Relaxed structures from a DFT study of the reaction Si-H* + B2H6 → Si-B2H5* + H2 (ligand exchange on a hydrogen-ended surface) on Si(100)-(2×1), with one H on each dimer atom

They can include metastable forms and reference structures, such as a clean host or a free molecule. Learned potentials proposed many of the starting structures, and made any amorphous part.

A slab (B2H30Si56), relaxed in r2SCAN+rVV10 with the first 32 atoms held:
88
Lattice="10.8715 0 0 0 10.8715 0 0 0 27.5" pbc="T T F"
H 0.806 0.806 6.005
H 6.239 0.804 6
H 1.912 1.912 6.005
H 7.35 1.914 6
H 3.524 3.524 6.005
H 8.957 3.522 6
H 4.63 4.63 6.005
H 10.068 4.632 6
H 0.804 6.239 6
H 6.242 6.242 6.005
H 7.348 7.348 6.005
H 1.914 7.35 6
H 3.522 8.957 6
H 8.959 8.959 6.005
H 4.632 10.068 6
H 10.066 10.066 6.005
Si 0 0 6.928
Si 5.436 0 6.928
Si 2.718 2.718 6.928
Si 8.154 2.718 6.928
Si 0 5.436 6.928
Si 5.436 5.436 6.928
Si 2.718 8.154 6.928
Si 8.154 8.154 6.928
Si 4.077 1.359 8.287
Si 9.513 1.359 8.287
Si 1.359 4.077 8.287
Si 6.795 4.077 8.287
Si 4.077 6.795 8.287
Si 9.513 6.795 8.287
Si 1.359 9.513 8.287
Si 6.795 9.513 8.287
Si 8.13 0.025 9.643
Si 5.46 2.695 9.643
Si 10.847 2.741 9.643
Si 8.177 5.411 9.643
Si 2.696 5.459 9.644
Si 0.023 8.132 9.643
Si 5.413 8.176 9.643
Si 2.74 10.848 9.643
Si 1.356 1.358 10.917
Si 4.08 4.078 10.917
Si 6.794 6.791 10.917
Si 9.513 9.515 10.916
Si 6.797 1.361 11.085
Si 9.51 4.075 11.086
Si 1.359 6.795 11.083
Si 4.077 9.512 11.082
Si 10.869 0.003 12.237
Si 2.718 2.718 12.227
Si 5.439 5.432 12.239
Si 8.154 8.153 12.225
Si 5.436 0.001 12.481
Si 8.153 2.718 12.494
Si -0.001 5.435 12.481
Si 2.718 8.153 12.484
Si 9.588 1.283 13.738
Si 3.999 1.436 13.718
Si 1.437 3.999 13.718
Si 6.719 4.153 13.741
Si 4.153 6.718 13.725
Si 9.435 6.872 13.718
Si 6.871 9.435 13.715
Si 1.283 9.589 13.724
Si 2.215 0.506 14.94
Si 0.516 2.211 14.943
Si 4.92 3.223 14.945
Si 3.221 4.928 14.941
Si 7.648 5.953 14.945
Si 5.942 7.651 14.94
Si 10.365 8.657 14.94
Si 8.659 10.355 14.94
H 2.595 0.131 16.335
H 0.164 2.6 16.339
H 5.272 2.832 16.341
H 2.839 5.304 16.335
H 8.038 5.605 16.342
H 5.567 8.034 16.334
H 10.739 8.276 16.335
H 8.267 10.705 16.335
H 8.19 2.752 16.492
B 8.005 2.86 17.664
H 7.216 3.634 18.101
H 7.765 1.671 18.168
H 9.71 1.082 18.325
H 9.16 3.044 18.263
B 8.921 1.854 18.767
H 8.735 1.963 19.936

A slab (B2H30Si56), relaxed in r2SCAN+rVV10 with the first 32 atoms held:
88
Lattice="10.8715 0 0 0 10.8715 0 0 0 27.5" pbc="T T F"
H 0.806 0.806 6.005
H 6.239 0.804 6
H 1.912 1.912 6.005
H 7.35 1.914 6
H 3.524 3.524 6.005
H 8.957 3.522 6
H 4.63 4.63 6.005
H 10.068 4.632 6
H 0.804 6.239 6
H 6.242 6.242 6.005
H 7.348 7.348 6.005
H 1.914 7.35 6
H 3.522 8.957 6
H 8.959 8.959 6.005
H 4.632 10.068 6
H 10.066 10.066 6.005
Si 0 0 6.928
Si 5.436 0 6.928
Si 2.718 2.718 6.928
Si 8.154 2.718 6.928
Si 0 5.436 6.928
Si 5.436 5.436 6.928
Si 2.718 8.154 6.928
Si 8.154 8.154 6.928
Si 4.077 1.359 8.287
Si 9.513 1.359 8.287
Si 1.359 4.077 8.287
Si 6.795 4.077 8.287
Si 4.077 6.795 8.287
Si 9.513 6.795 8.287
Si 1.359 9.513 8.287
Si 6.795 9.513 8.287
Si 8.13 0.024 9.643
Si 5.46 2.695 9.643
Si 10.848 2.741 9.643
Si 8.177 5.412 9.643
Si 2.695 5.459 9.643
Si 0.023 8.131 9.643
Si 5.413 8.177 9.643
Si 2.741 10.848 9.643
Si 1.358 1.359 10.917
Si 4.078 4.077 10.916
Si 6.794 6.794 10.917
Si 9.513 9.513 10.917
Si 6.796 1.36 11.084
Si 9.512 4.076 11.085
Si 1.359 6.795 11.084
Si 4.077 9.513 11.084
Si -0.001 0 12.234
Si 2.719 2.717 12.23
Si 5.437 5.435 12.234
Si 8.154 8.152 12.231
Si 5.436 0.001 12.484
Si 8.153 2.719 12.488
Si 10.87 5.436 12.484
Si 2.718 8.153 12.484
Si 9.588 1.283 13.729
Si 4.002 1.437 13.724
Si 1.438 4.002 13.72
Si 6.717 4.154 13.73
Si 4.154 6.718 13.725
Si 9.434 6.87 13.725
Si 6.87 9.434 13.721
Si 1.283 9.589 13.724
Si 2.214 0.505 14.942
Si 0.515 2.21 14.938
Si 4.926 3.226 14.947
Si 3.224 4.929 14.944
Si 7.645 5.945 14.947
Si 5.942 7.647 14.944
Si 10.366 8.658 14.943
Si 8.661 10.358 14.94
H 2.591 0.13 16.337
H 0.152 2.596 16.334
H 5.298 2.849 16.342
H 2.841 5.306 16.337
H 8.022 5.572 16.342
H 5.564 8.029 16.337
H 10.742 8.281 16.337
H 8.275 10.724 16.335
H 8.981 1.928 17.704
H 6.986 1.928 18.1
H 9.124 3.915 18.118
B 8.039 1.648 18.575
B 9.323 2.84 18.585
H 8.248 0.577 19.046
H 10.371 2.549 19.063
H 8.368 2.573 19.448

A slab (B2H30Si56), relaxed in r2SCAN+rVV10 with the first 32 atoms held:
88
Lattice="10.8715 0 0 0 10.8715 0 0 0 27.5" pbc="T T F"
H 0.806 0.806 6.005
H 6.239 0.804 6
H 1.912 1.912 6.005
H 7.35 1.914 6
H 3.524 3.524 6.005
H 8.957 3.522 6
H 4.63 4.63 6.005
H 10.068 4.632 6
H 0.804 6.239 6
H 6.242 6.242 6.005
H 7.348 7.348 6.005
H 1.914 7.35 6
H 3.522 8.957 6
H 8.959 8.959 6.005
H 4.632 10.068 6
H 10.066 10.066 6.005
Si 0 0 6.928
Si 5.436 0 6.928
Si 2.718 2.718 6.928
Si 8.154 2.718 6.928
Si 0 5.436 6.928
Si 5.436 5.436 6.928
Si 2.718 8.154 6.928
Si 8.154 8.154 6.928
Si 4.077 1.359 8.287
Si 9.513 1.359 8.287
Si 1.359 4.077 8.287
Si 6.795 4.077 8.287
Si 4.077 6.795 8.287
Si 9.513 6.795 8.287
Si 1.359 9.513 8.287
Si 6.795 9.513 8.287
Si 8.132 0.023 9.644
Si 5.461 2.694 9.643
Si 10.848 2.74 9.644
Si 8.177 5.411 9.643
Si 2.694 5.46 9.643
Si 0.023 8.132 9.644
Si 5.411 8.177 9.643
Si 2.74 10.848 9.644
Si 1.357 1.357 10.92
Si 4.078 4.078 10.913
Si 6.794 6.793 10.914
Si 9.514 9.514 10.919
Si 6.797 1.359 11.084
Si 9.512 4.075 11.085
Si 1.359 6.796 11.084
Si 4.075 9.512 11.084
Si -0.001 0 12.242
Si 2.719 2.72 12.226
Si 5.436 5.436 12.231
Si 8.153 8.152 12.227
Si 5.436 0 12.481
Si 8.156 2.716 12.49
Si 0 5.436 12.482
Si 2.716 8.155 12.489
Si 9.589 1.282 13.74
Si 4.001 1.438 13.717
Si 1.438 4.001 13.718
Si 6.718 4.154 13.725
Si 4.154 6.718 13.724
Si 9.434 6.871 13.72
Si 6.871 9.434 13.718
Si 1.281 9.589 13.737
Si 2.219 0.512 14.944
Si 0.515 2.216 14.947
Si 4.928 3.225 14.941
Si 3.225 4.928 14.941
Si 7.646 5.944 14.941
Si 5.943 7.648 14.941
Si 10.358 8.655 14.948
Si 8.652 10.358 14.948
H 2.623 0.14 16.332
H 0.151 2.619 16.338
H 5.303 2.844 16.335
H 2.845 5.305 16.335
H 8.026 5.568 16.336
H 5.567 8.028 16.335
H 10.73 8.257 16.338
H 8.249 10.725 16.337
H 10.8 10.846 17.222
B 10.845 0.23 18.383
H 1.179 0.66 18.673
H 2.054 9.695 18.801
H 10.04 0.937 18.896
H 0.05 9.978 19.058
B 1.264 10.401 19.339
H 1.323 10.645 20.5

A slab (B2H30Si56), relaxed in r2SCAN+rVV10 with the first 32 atoms held:
88
Lattice="10.8715 0 0 0 10.8715 0 0 0 27.5" pbc="T T F"
H 0.806 0.806 6.006
H 6.239 0.804 6
H 1.912 1.912 6.006
H 7.35 1.914 6
H 3.524 3.524 6.006
H 8.957 3.522 6
H 4.63 4.63 6.006
H 10.068 4.632 6
H 0.804 6.239 6
H 6.242 6.242 6.006
H 7.348 7.348 6.006
H 1.914 7.35 6
H 3.522 8.957 6
H 8.959 8.959 6.006
H 4.632 10.068 6
H 10.066 10.066 6.006
Si 0 0 6.928
Si 5.436 0 6.928
Si 2.718 2.718 6.928
Si 8.154 2.718 6.928
Si 0 5.436 6.928
Si 5.436 5.436 6.928
Si 2.718 8.154 6.928
Si 8.154 8.154 6.928
Si 4.077 1.359 8.287
Si 9.513 1.359 8.287
Si 1.359 4.077 8.287
Si 6.795 4.077 8.287
Si 4.077 6.795 8.287
Si 9.513 6.795 8.287
Si 1.359 9.513 8.287
Si 6.795 9.513 8.287
Si 8.13 0.024 9.644
Si 5.459 2.694 9.644
Si 10.849 2.741 9.643
Si 8.177 5.413 9.643
Si 2.695 5.459 9.643
Si 0.023 8.131 9.643
Si 5.413 8.178 9.644
Si 2.742 10.849 9.644
Si 1.36 1.36 10.917
Si 4.077 4.076 10.917
Si 6.795 6.796 10.917
Si 9.511 9.512 10.917
Si 6.793 1.357 11.086
Si 9.511 4.075 11.083
Si 1.36 6.796 11.082
Si 4.081 9.516 11.085
Si 0 0 12.229
Si 2.719 2.716 12.234
Si 5.436 5.436 12.23
Si 8.152 8.155 12.234
Si 5.437 0.001 12.495
Si 8.151 2.716 12.485
Si -0.001 5.435 12.479
Si 2.721 8.157 12.48
Si 9.589 1.28 13.724
Si 4 1.438 13.735
Si 1.433 4.002 13.72
Si 6.716 4.153 13.724
Si 4.154 6.721 13.719
Si 9.438 6.868 13.719
Si 6.874 9.436 13.735
Si 1.285 9.59 13.718
Si 2.203 0.51 14.941
Si 0.503 2.214 14.94
Si 4.919 3.24 14.944
Si 3.217 4.939 14.936
Si 7.65 5.939 14.94
Si 5.946 7.639 14.942
Si 10.375 8.653 14.936
Si 8.676 10.355 14.944
H 2.56 0.129 16.338
H 5.523 0.084 16.335
H 0.126 2.591 16.334
H 5.287 2.891 16.347
H 2.84 5.318 16.331
H 8.027 5.562 16.334
H 5.564 7.997 16.339
H 10.754 8.276 16.33
H 8.328 10.722 16.347
B 5.705 0.273 17.497
H 6.504 1.063 17.882
H 4.55 0.514 18.074
H 5.926 9.99 18.086
H 3.97 9.44 18.255
B 4.765 10.227 18.656
H 4.94 10.41 19.817

A slab (B2H28Si56), relaxed in r2SCAN+rVV10 with the first 32 atoms held:
86
Lattice="10.8715 0 0 0 10.8715 0 0 0 27.5" pbc="T T F"
H 0.806 0.806 6.005
H 6.239 0.804 6
H 1.912 1.912 6.005
H 7.35 1.914 6
H 3.524 3.524 6.005
H 8.957 3.522 6
H 4.63 4.63 6.005
H 10.068 4.632 6
H 0.804 6.239 6
H 6.242 6.242 6.005
H 7.348 7.348 6.005
H 1.914 7.35 6
H 3.522 8.957 6
H 8.959 8.959 6.005
H 4.632 10.068 6
H 10.066 10.066 6.005
Si 0 0 6.928
Si 5.436 0 6.928
Si 2.718 2.718 6.928
Si 8.154 2.718 6.928
Si 0 5.436 6.928
Si 5.436 5.436 6.928
Si 2.718 8.154 6.928
Si 8.154 8.154 6.928
Si 4.077 1.359 8.287
Si 9.513 1.359 8.287
Si 1.359 4.077 8.287
Si 6.795 4.077 8.287
Si 4.077 6.795 8.287
Si 9.513 6.795 8.287
Si 1.359 9.513 8.287
Si 6.795 9.513 8.287
Si 8.129 0.025 9.643
Si 5.458 2.696 9.646
Si 10.848 2.743 9.644
Si 8.177 5.41 9.641
Si 2.696 5.458 9.646
Si 0.024 8.129 9.641
Si 5.411 8.178 9.644
Si 2.744 10.848 9.641
Si 1.366 1.363 10.911
Si 4.077 4.077 10.923
Si 6.791 6.788 10.911
Si 9.514 9.512 10.911
Si 6.794 1.36 11.088
Si 9.509 4.076 11.087
Si 1.358 6.795 11.085
Si 4.077 9.516 11.087
Si 0.006 0.002 12.217
Si 2.719 2.716 12.239
Si 5.437 5.435 12.239
Si 8.152 8.148 12.217
Si 5.435 0.004 12.493
Si 8.15 2.718 12.492
Si 10.869 5.437 12.485
Si 2.716 8.156 12.486
Si 9.606 1.284 13.709
Si 4 1.439 13.74
Si 1.43 4 13.726
Si 6.714 4.152 13.74
Si 4.154 6.724 13.727
Si 9.423 6.873 13.719
Si 6.87 9.42 13.711
Si 1.279 9.602 13.72
Si 3.216 4.937 14.941
Si 10.368 8.654 14.938
Si 8.646 10.382 14.922
Si 2.207 0.51 14.955
Si 0.505 2.212 14.953
Si 4.917 3.236 14.959
Si 7.644 5.944 14.954
Si 5.943 7.649 14.954
H 2.58 0.121 16.347
H 6.4 0.218 16.334
H 7.815 1.718 16.263
H 0.11 2.591 16.341
H 2.834 5.32 16.333
H 8.034 5.573 16.345
H 5.565 8.043 16.343
H 10.758 8.267 16.321
H 5.271 2.881 16.362
B 7.536 0.57 16.453
B 8.741 10.317 17.065
H 9.844 10.695 17.331
H 8.407 9.215 17.385
H 7.915 0.283 17.663

A slab (B2H28Si56), relaxed in r2SCAN+rVV10 with the first 32 atoms held:
86
Lattice="10.8715 0 0 0 10.8715 0 0 0 27.5" pbc="T T F"
H 0.806 0.806 6.005
H 6.239 0.804 6
H 1.912 1.912 6.005
H 7.35 1.914 6
H 3.524 3.524 6.005
H 8.957 3.522 6
H 4.63 4.63 6.005
H 10.068 4.632 6
H 0.804 6.239 6
H 6.242 6.242 6.005
H 7.348 7.348 6.005
H 1.914 7.35 6
H 3.522 8.957 6
H 8.959 8.959 6.005
H 4.632 10.068 6
H 10.066 10.066 6.005
Si 0 0 6.928
Si 5.436 0 6.928
Si 2.718 2.718 6.928
Si 8.154 2.718 6.928
Si 0 5.436 6.928
Si 5.436 5.436 6.928
Si 2.718 8.154 6.928
Si 8.154 8.154 6.928
Si 4.077 1.359 8.287
Si 9.513 1.359 8.287
Si 1.359 4.077 8.287
Si 6.795 4.077 8.287
Si 4.077 6.795 8.287
Si 9.513 6.795 8.287
Si 1.359 9.513 8.287
Si 6.795 9.513 8.287
Si 8.131 0.023 9.644
Si 5.462 2.692 9.639
Si 10.848 2.741 9.645
Si 8.177 5.413 9.644
Si 2.694 5.46 9.643
Si 0.021 8.132 9.642
Si 5.413 8.177 9.645
Si 2.741 10.848 9.644
Si 1.358 1.358 10.92
Si 4.08 4.073 10.907
Si 6.796 6.796 10.92
Si 9.512 9.513 10.92
Si 6.795 1.359 11.084
Si 9.512 4.077 11.086
Si 1.356 6.798 11.081
Si 4.076 9.513 11.086
Si 2.726 2.716 12.224
Si 5.437 5.427 12.224
Si 8.157 8.154 12.24
Si 0 10.868 12.24
Si 5.433 0.007 12.488
Si 8.147 2.721 12.488
Si 10.87 5.439 12.483
Si 2.714 8.155 12.483
Si 9.592 1.295 13.725
Si 4 1.439 13.73
Si 1.444 4.003 13.704
Si 6.714 4.154 13.73
Si 4.151 6.71 13.704
Si 9.435 6.869 13.735
Si 6.859 9.433 13.725
Si 1.284 9.59 13.735
Si 2.209 0.516 14.949
Si 0.517 2.23 14.936
Si 3.224 4.93 14.935
Si 7.638 5.945 14.949
Si 5.923 7.637 14.936
Si 4.926 3.227 14.951
Si 10.37 8.655 14.957
Si 8.672 10.353 14.95
H 2.585 0.142 16.344
H 0.167 2.655 16.319
H 5.301 2.852 16.345
H 2.836 5.317 16.324
H 8.011 5.569 16.344
H 5.498 7.987 16.319
H 10.734 8.29 16.358
H 8.323 1.831 16.514
H 6.323 10.714 16.509
B 8.678 0.708 16.711
B 7.443 10.352 16.708
H 9.815 0.506 17.031
H 7.639 9.213 17.028
H 7.972 0.181 17.685

A slab (B2H28Si56), relaxed in r2SCAN+rVV10 with the first 32 atoms held:
86
Lattice="10.8715 0 0 0 10.8715 0 0 0 27.5" pbc="T T F"
H 0.806 0.806 6.005
H 6.239 0.804 6
H 1.912 1.912 6.005
H 7.35 1.914 6
H 3.524 3.524 6.005
H 8.957 3.522 6
H 4.63 4.63 6.005
H 10.068 4.632 6
H 0.804 6.239 6
H 6.242 6.242 6.005
H 7.348 7.348 6.005
H 1.914 7.35 6
H 3.522 8.957 6
H 8.959 8.959 6.005
H 4.632 10.068 6
H 10.066 10.066 6.005
Si 0 0 6.928
Si 5.436 0 6.928
Si 2.718 2.718 6.928
Si 8.154 2.718 6.928
Si 0 5.436 6.928
Si 5.436 5.436 6.928
Si 2.718 8.154 6.928
Si 8.154 8.154 6.928
Si 4.077 1.359 8.287
Si 9.513 1.359 8.287
Si 1.359 4.077 8.287
Si 6.795 4.077 8.287
Si 4.077 6.795 8.287
Si 9.513 6.795 8.287
Si 1.359 9.513 8.287
Si 6.795 9.513 8.287
Si 8.13 0.024 9.643
Si 5.459 2.695 9.643
Si 10.848 2.742 9.644
Si 8.177 5.412 9.642
Si 2.695 5.459 9.644
Si 0.023 8.13 9.643
Si 5.412 8.176 9.644
Si 2.743 10.848 9.643
Si 1.36 1.358 10.915
Si 4.077 4.077 10.918
Si 6.794 6.792 10.916
Si 9.513 9.512 10.916
Si 6.795 1.361 11.084
Si 9.511 4.078 11.085
Si 1.358 6.795 11.085
Si 4.076 9.513 11.086
Si 0 0.001 12.229
Si 2.717 2.718 12.231
Si 5.436 5.434 12.235
Si 8.155 8.15 12.228
Si 5.439 -0.001 12.486
Si 8.154 2.719 12.486
Si 10.869 5.438 12.486
Si 2.715 8.155 12.486
Si 9.584 1.276 13.718
Si 3.999 1.434 13.723
Si 1.433 4 13.722
Si 6.718 4.153 13.732
Si 4.154 6.72 13.724
Si 9.432 6.873 13.727
Si 6.881 9.435 13.719
Si 1.275 9.589 13.726
Si 2.208 0.507 14.94
Si 0.504 2.208 14.936
Si 4.92 3.229 14.941
Si 3.22 4.933 14.941
Si 7.643 5.945 14.949
Si 5.943 7.651 14.942
Si 10.351 8.669 14.946
Si 8.65 10.381 14.97
H 2.585 0.133 16.336
H 0.139 2.584 16.335
H 5.282 2.852 16.342
H 2.843 5.307 16.337
H 8.022 5.573 16.344
H 5.56 8.029 16.335
H 10.738 8.284 16.337
H 8.135 2.56 16.488
H 7.022 0.864 16.713
B 8.035 0.032 16.817
B 7.851 1.72 17.283
H 8.869 0.88 17.372
H 7.748 10.074 17.622
H 7.456 1.99 18.371

A slab (B2H28Si56), relaxed in r2SCAN+rVV10 with the first 32 atoms held:
86
Lattice="10.8715 0 0 0 10.8715 0 0 0 27.5" pbc="T T F"
H 0.806 0.806 6.006
H 6.239 0.804 6
H 1.912 1.912 6.006
H 7.35 1.914 6
H 3.524 3.524 6.006
H 8.957 3.522 6
H 4.63 4.63 6.006
H 10.068 4.632 6
H 0.804 6.239 6
H 6.242 6.242 6.006
H 7.348 7.348 6.006
H 1.914 7.35 6
H 3.522 8.957 6
H 8.959 8.959 6.006
H 4.632 10.068 6
H 10.066 10.066 6.006
Si 0 0 6.928
Si 5.436 0 6.928
Si 2.718 2.718 6.928
Si 8.154 2.718 6.928
Si 0 5.436 6.928
Si 5.436 5.436 6.928
Si 2.718 8.154 6.928
Si 8.154 8.154 6.928
Si 4.077 1.359 8.287
Si 9.513 1.359 8.287
Si 1.359 4.077 8.287
Si 6.795 4.077 8.287
Si 4.077 6.795 8.287
Si 9.513 6.795 8.287
Si 1.359 9.513 8.287
Si 6.795 9.513 8.287
Si 8.131 0.023 9.645
Si 5.459 2.695 9.644
Si 10.848 2.742 9.646
Si 8.177 5.412 9.643
Si 2.695 5.46 9.644
Si 0.024 8.13 9.643
Si 5.413 8.178 9.645
Si 2.741 10.849 9.644
Si 1.36 1.359 10.92
Si 4.077 4.076 10.921
Si 6.796 6.793 10.917
Si 9.513 9.512 10.918
Si 6.793 1.36 11.086
Si 9.512 4.076 11.087
Si 1.359 6.796 11.086
Si 4.076 9.515 11.086
Si 2.72 2.718 12.24
Si 5.437 5.436 12.235
Si 8.153 8.152 12.233
Si 0.003 10.87 12.233
Si 5.436 0 12.489
Si 8.154 2.714 12.49
Si 10.87 5.438 12.489
Si 2.716 8.157 12.49
Si 9.591 1.271 13.725
Si 4.003 1.434 13.737
Si 1.433 4.002 13.73
Si 6.72 4.155 13.727
Si 4.154 6.722 13.728
Si 9.438 6.877 13.731
Si 6.881 9.44 13.723
Si 1.28 9.592 13.734
Si 0.502 2.211 14.948
Si 4.925 3.234 14.947
Si 3.221 4.936 14.948
Si 7.648 5.945 14.946
Si 5.947 7.651 14.942
Si 2.21 0.51 14.956
Si 10.357 8.674 14.952
Si 8.644 10.376 14.977
H 0.121 2.591 16.342
H 5.301 2.875 16.349
H 2.849 5.311 16.345
H 8.02 5.565 16.342
H 5.57 8.018 16.342
H 10.745 8.286 16.342
H 2.581 0.132 16.352
H 5.588 0.028 16.462
H 7.285 1.137 16.723
B 8.109 0.119 16.823
B 6.417 0.305 17.272
H 7.253 10.155 17.365
H 8.931 0.395 17.64
H 6.132 0.697 18.357

A slab (B2H28Si56), relaxed in r2SCAN+rVV10 with the first 32 atoms held:
86
Lattice="10.8715 0 0 0 10.8715 0 0 0 27.5" pbc="T T F"
H 0.806 0.806 6.005
H 6.239 0.804 6
H 1.912 1.912 6.005
H 7.35 1.914 6
H 3.524 3.524 6.005
H 8.957 3.522 6
H 4.63 4.63 6.005
H 10.068 4.632 6
H 0.804 6.239 6
H 6.242 6.242 6.005
H 7.348 7.348 6.005
H 1.914 7.35 6
H 3.522 8.957 6
H 8.959 8.959 6.005
H 4.632 10.068 6
H 10.066 10.066 6.005
Si 0 0 6.928
Si 5.436 0 6.928
Si 2.718 2.718 6.928
Si 8.154 2.718 6.928
Si 0 5.436 6.928
Si 5.436 5.436 6.928
Si 2.718 8.154 6.928
Si 8.154 8.154 6.928
Si 4.077 1.359 8.287
Si 9.513 1.359 8.287
Si 1.359 4.077 8.287
Si 6.795 4.077 8.287
Si 4.077 6.795 8.287
Si 9.513 6.795 8.287
Si 1.359 9.513 8.287
Si 6.795 9.513 8.287
Si 8.13 0.024 9.643
Si 5.459 2.695 9.643
Si 10.849 2.741 9.644
Si 8.177 5.411 9.643
Si 2.694 5.459 9.644
Si 0.023 8.131 9.643
Si 5.412 8.177 9.644
Si 2.742 10.848 9.642
Si 1.361 1.36 10.917
Si 4.076 4.076 10.918
Si 6.795 6.794 10.915
Si 9.513 9.512 10.916
Si 6.793 1.359 11.084
Si 9.512 4.077 11.086
Si 1.359 6.796 11.085
Si 4.076 9.514 11.084
Si 2.719 2.717 12.236
Si 5.435 5.437 12.231
Si 8.152 8.153 12.229
Si 0.003 10.87 12.229
Si 5.434 0 12.486
Si 8.154 2.714 12.486
Si -0.001 5.439 12.486
Si 2.716 8.157 12.486
Si 9.59 1.272 13.721
Si 4.001 1.435 13.732
Si 1.433 4 13.724
Si 6.719 4.155 13.723
Si 4.153 6.721 13.722
Si 9.436 6.879 13.726
Si 6.879 9.441 13.717
Si 1.28 9.593 13.728
Si 2.208 0.51 14.949
Si 0.503 2.211 14.942
Si 4.924 3.234 14.941
Si 3.221 4.934 14.941
Si 7.647 5.946 14.94
Si 5.946 7.65 14.935
Si 10.356 8.674 14.946
Si 8.644 10.374 14.971
H 2.58 0.132 16.345
H 0.124 2.593 16.335
H 5.301 2.874 16.342
H 2.847 5.311 16.337
H 8.02 5.569 16.336
H 5.57 8.015 16.335
H 10.741 8.286 16.337
H 5.588 0.035 16.449
H 7.289 1.132 16.712
B 8.11 0.111 16.817
B 6.417 0.305 17.26
H 7.247 10.152 17.354
H 8.931 0.384 17.635
H 6.132 0.693 18.347
